Relaxed structures: RhAl3

In RhAl3, one Rh atom in 8 was replaced by Fe or Ir. All runs used one cell of 32 atoms, in which the atoms and the lattice relaxed.

RhAl3 (P42/mnm), relaxed in HSE06:
{"group": "P4_2/mnm", "cell": {"a": 6.486, "c": 6.399}, "sites": [["Al", "4c", 0, 0.5, 0], ["Al", "8j", 0.1478, 0.8522, 0.2508], ["Rh", "4f", 0.1543, 0.1543, 0]]}

Fe substituting for Rh in RhAl3 (P42/mnm), 1 in 8, relaxed in r2SCAN:
{"group": "Imm2", "cell": {"a": 9.066, "b": 12.784, "c": 9.227}, "sites": [["Al", "4c", 0.2408, 0, 0.2546], ["Al", "4c", 0.2492, 0, 0.7522], ["Al", "4d", 0, 0.114, 0.6334], ["Al", "4d", 0, 0.1272, 0.3374], ["Al", "4d", 0, 0.3763, 0.3513], ["Al", "4d", 0, 0.379, 0.6431], ["Al", "8e", 0.1537, 0.1166, 0.0126], ["Al", "8e", 0.1564, 0.3814, 0], ["Al", "8e", 0.2379, 0.2416, 0.753], ["Fe", "2a", 0, 0, 0.1538], ["Rh", "2a", 0, 0, 0.8516], ["Rh", "2b", 0, 0.5, 0.1524], ["Rh", "2b", 0, 0.5, 0.8452], ["Rh", "8e", 0.1561, 0.2504, 0.4977]]}

Fe substituting for Rh in RhAl3 (P42/mnm), 1 in 8, relaxed in PBEsol:
{"group": "Imm2", "cell": {"a": 9.081, "b": 12.768, "c": 9.175}, "sites": [["Al", "4c", 0.2402, 0, 0.2569], ["Al", "4c", 0.2489, 0.5, 0.2561], ["Al", "4d", 0, 0.1149, 0.634], ["Al", "4d", 0, 0.1294, 0.334], ["Al", "4d", 0, 0.3703, 0.3435], ["Al", "4d", 0, 0.3801, 0.6407], ["Al", "8e", 0.1517, 0.1188, 0.0135], ["Al", "8e", 0.1531, 0.3786, 0.0015], ["Al", "8e", 0.2326, 0.2439, 0.7545], ["Fe", "2a", 0, 0, 0.1537], ["Rh", "2a", 0, 0, 0.8509], ["Rh", "2b", 0, 0.5, 0.1529], ["Rh", "2b", 0, 0.5, 0.8454], ["Rh", "8e", 0.1546, 0.2501, 0.4972]]}

Fe substituting for Rh in RhAl3 (P42/mnm), 1 in 8, relaxed in HSE06:
{"group": "Imm2", "cell": {"a": 9.041, "b": 12.796, "c": 9.185}, "sites": [["Al", "4c", 0.2399, 0, 0.2562], ["Al", "4c", 0.2492, 0.5, 0.2562], ["Al", "4d", 0, 0.1136, 0.632], ["Al", "4d", 0, 0.128, 0.3358], ["Al", "4d", 0, 0.3717, 0.3459], ["Al", "4d", 0, 0.381, 0.6392], ["Al", "8e", 0.1524, 0.1171, 0.0137], ["Al", "8e", 0.1545, 0.3803, 0.0014], ["Al", "8e", 0.232, 0.2437, 0.7544], ["Fe", "2a", 0, 0, 0.1545], ["Rh", "2a", 0, 0, 0.8508], ["Rh", "2b", 0, 0.5, 0.1536], ["Rh", "2b", 0, 0.5, 0.8447], ["Rh", "8e", 0.1565, 0.2502, 0.4969]]}

Ir substituting for Rh in RhAl3 (P42/mnm), 1 in 8, relaxed in r2SCAN:
{"group": "Imm2", "cell": {"a": 9.222, "b": 12.728, "c": 9.228}, "sites": [["Al", "4c", 0.249, 0.5, 0.7508], ["Al", "4c", 0.2499, 0, 0.7492], ["Al", "4d", 0, 0.1202, 0.6427], ["Al", "4d", 0, 0.1283, 0.3501], ["Al", "4d", 0, 0.3744, 0.6491], ["Al", "4d", 0, 0.3782, 0.355], ["Al", "8e", 0.1461, 0.3729, 0.9995], ["Al", "8e", 0.1464, 0.1272, 0.0008], ["Al", "8e", 0.2465, 0.2437, 0.751], ["Ir", "2a", 0, 0, 0.1557], ["Rh", "2a", 0, 0, 0.8474], ["Rh", "2b", 0, 0.5, 0.153], ["Rh", "2b", 0, 0.5, 0.8456], ["Rh", "8e", 0.1539, 0.2504, 0.4998]]}

Ir substituting for Rh in RhAl3 (P42/mnm), 1 in 8, relaxed in PBEsol:
{"group": "Imm2", "cell": {"a": 9.182, "b": 12.8, "c": 9.188}, "sites": [["Al", "4c", 0.2492, 0.5, 0.7514], ["Al", "4c", 0.2499, 0, 0.7492], ["Al", "4d", 0, 0.1226, 0.6458], ["Al", "4d", 0, 0.1283, 0.3494], ["Al", "4d", 0, 0.3743, 0.6499], ["Al", "4d", 0, 0.3765, 0.3525], ["Al", "8e", 0.1482, 0.3742, 0], ["Al", "8e", 0.1489, 0.1256, 0], ["Al", "8e", 0.2472, 0.2466, 0.7509], ["Ir", "2a", 0, 0, 0.1543], ["Rh", "2a", 0, 0, 0.8472], ["Rh", "2b", 0, 0.5, 0.1527], ["Rh", "2b", 0, 0.5, 0.8465], ["Rh", "8e", 0.1534, 0.2503, 0.4999]]}

Ir substituting for Rh in RhAl3 (P42/mnm), 1 in 8, relaxed in HSE06:
{"group": "Imm2", "cell": {"a": 9.174, "b": 12.809, "c": 9.183}, "sites": [["Al", "4c", 0.2492, 0.5, 0.7517], ["Al", "4c", 0.2499, 0, 0.7492], ["Al", "4d", 0, 0.1219, 0.6446], ["Al", "4d", 0, 0.1282, 0.3504], ["Al", "4d", 0, 0.3747, 0.6484], ["Al", "4d", 0, 0.3766, 0.353], ["Al", "8e", 0.1471, 0.3739, 0.0001], ["Al", "8e", 0.1479, 0.1258, 0.0004], ["Al", "8e", 0.2463, 0.2462, 0.751], ["Ir", "2a", 0, 0, 0.1555], ["Rh", "2a", 0, 0, 0.8466], ["Rh", "2b", 0, 0.5, 0.1536], ["Rh", "2b", 0, 0.5, 0.8452], ["Rh", "8e", 0.1545, 0.2503, 0.4997]]}
